Relaxed structures: PbTiO3/NaTa0.5Sb0.5O3 on LaAl0.75Ga0.25O3(001)

Each layer is strained to the substrate's lattice, and an alloy is one ordered cell. In a superlattice, the layers' middles were held while the interfaces relaxed.

Bulk NaTa0.5Sb0.5O3, strained in its (001) plane, started from a⁻a⁻c⁺ tilts (NaTa0.5Sb0.5O3), relaxed in r2SCAN:
{"group": "P2_1/c", "cell": {"a": 5.399, "b": 5.399, "c": 9.459, "beta": 124.8}, "sites": [["Na", "4e", 0.2479, 0.529, 0.2504], ["O", "4e", 0.1665, 0.7025, 0.9637], ["O", "4e", 0.2631, 0.2031, 0.9646], ["O", "4e", 0.3201, 0.5164, 0.7501], ["Sb", "2d", 0.5, 0, 0.5], ["Ta", "2a", 0, 0, 0]]}

Bulk NaTa0.5Sb0.5O3, strained in its (001) plane, started from a⁻a⁻c⁻ tilts (NaTa0.5Sb0.5O3), relaxed in r2SCAN:
{"group": "P-1", "cell": {"a": 5.399, "b": 5.399, "c": 5.449, "alpha": 119.28, "beta": 119.69, "gamma": 90.0}, "sites": [["Na", "2i", 0.2571, 0.7505, 0.5004], ["O", "2i", 0.1731, 0.2738, 0.9455], ["O", "2i", 0.2745, 0.7736, 0.9468], ["O", "2i", 0.3058, 0.2503, 0.5003], ["Sb", "1e", 0.5, 0.5, 0], ["Ta", "1a", 0, 0, 0]]}

A superlattice of the two layers (11 Na, 72 O, 13 Pb, 5 Sb, 6 Ta and 13 Ti atoms), relaxed in r2SCAN:
120
Lattice="5.399 0 0 0 5.399 0 0.0034 -0.004 47.7197" pbc="T T T"
Ta 5.396 5.363 0.03
O 3.818 1.133 0.128
Ti 2.657 2.668 0.119
O 4.269 3.801 0.136
Na 5.391 2.57 1.895
Na 2.695 5.271 1.889
O 0.317 0.07 1.963
O 2.405 2.752 1.954
O 3.771 1.061 3.629
O 4.324 3.769 3.629
Ta 2.705 2.691 3.904
Sb 5.389 5.391 3.901
O 1.082 1.596 4.156
O 1.602 4.295 4.157
Na 2.684 0.15 5.829
O 3.081 2.607 5.839
Na 0.015 2.851 5.827
O 5.02 5.302 5.833
O 1.097 1.606 7.485
O 1.613 4.303 7.493
Ta 0.001 0 7.768
Sb 2.701 2.699 7.768
O 3.789 1.096 8.042
O 4.305 3.793 8.05
O 0.379 0.089 9.711
Na 5.387 2.543 9.713
O 2.324 2.788 9.708
Na 2.715 5.243 9.706
O 3.797 1.093 11.369
O 4.313 3.796 11.376
Sb 0.002 0 11.651
Ta 2.701 2.7 11.651
O 1.09 1.603 11.926
O 1.606 4.306 11.934
Na 2.688 0.156 13.596
O 3.079 2.611 13.594
Na 0.016 2.856 13.59
O 5.024 5.31 13.592
O 1.092 1.607 15.248
O 1.614 4.304 15.287
Ta 5.391 0.005 15.532
Sb 2.702 2.696 15.529
O 3.771 1.08 15.776
O 4.312 3.782 15.811
O 0.318 0.125 17.479
Na 0.006 2.576 17.488
O 2.36 2.736 17.467
Na 2.694 5.263 17.464
O 3.773 1.082 19.218
O 4.307 3.803 19.188
Sb 0.003 0.011 19.427
Ta 2.69 2.705 19.422
O 1.626 4.34 19.53
O 1.051 1.648 19.678
O 2.907 2.727 21.395
O 5.208 5.295 21.396
Pb 2.718 0.055 21.591
Na 0.01 2.793 21.597
O 1.204 1.478 23.29
Ti 0.032 0.057 23.429
Ti 2.752 2.751 23.409
O 1.456 4.152 23.386
O 3.888 1.191 23.487
O 4.164 3.919 23.509
O 0.061 0.006 25.429
O 2.622 2.649 25.446
Pb 0.056 2.762 25.417
Pb 2.744 0.059 25.458
O 4.201 1.48 27.437
Ti 2.715 2.734 27.448
O 3.892 4.189 27.428
Ti 0.033 0.035 27.465
O 1.524 1.157 27.495
O 1.168 3.851 27.468
Pb 2.725 0.023 29.486
Pb 0.015 2.725 29.478
O 2.711 2.691 29.482
O 5.386 5.377 29.479
Ti 0.003 -0.002 31.499
O 3.878 1.174 31.501
O 1.179 1.522 31.496
Ti 2.703 2.698 31.499
O 4.227 3.873 31.501
O 1.527 4.222 31.496
O 0.008 -0.002 33.526
Pb 2.702 -0.002 33.526
Pb 0.004 2.698 33.526
O 2.698 2.698 33.526
Ti 0.003 -0.002 35.554
O 1.527 1.173 35.557
O 4.227 1.522 35.551
Ti 2.703 2.697 35.554
O 1.179 3.873 35.557
O 3.878 4.221 35.551
Pb 2.704 -0.002 37.582
O 5.398 -0.002 37.582
Pb 0.003 2.697 37.582
O 2.707 2.697 37.582
O 3.887 1.187 39.613
O 1.167 1.54 39.589
Ti 2.697 2.682 39.641
O 4.229 3.895 39.611
O 1.533 4.249 39.586
Ti 0.006 5.382 39.555
O 0.04 0.018 41.632
Pb 0.006 2.67 41.613
O 2.671 2.726 41.587
Pb 2.694 5.365 41.612
O 4.219 1.527 43.597
O 3.895 4.231 43.594
Ti 5.39 5.378 43.564
O 1.488 1.229 43.681
Ti 2.709 2.678 43.726
O 1.214 3.935 43.683
O 2.817 2.715 45.629
Pb 5.386 2.676 45.627
Pb 2.701 5.378 45.631
O 5.285 -0.001 45.715
O 1.142 1.581 47.56
O 1.609 4.259 47.568
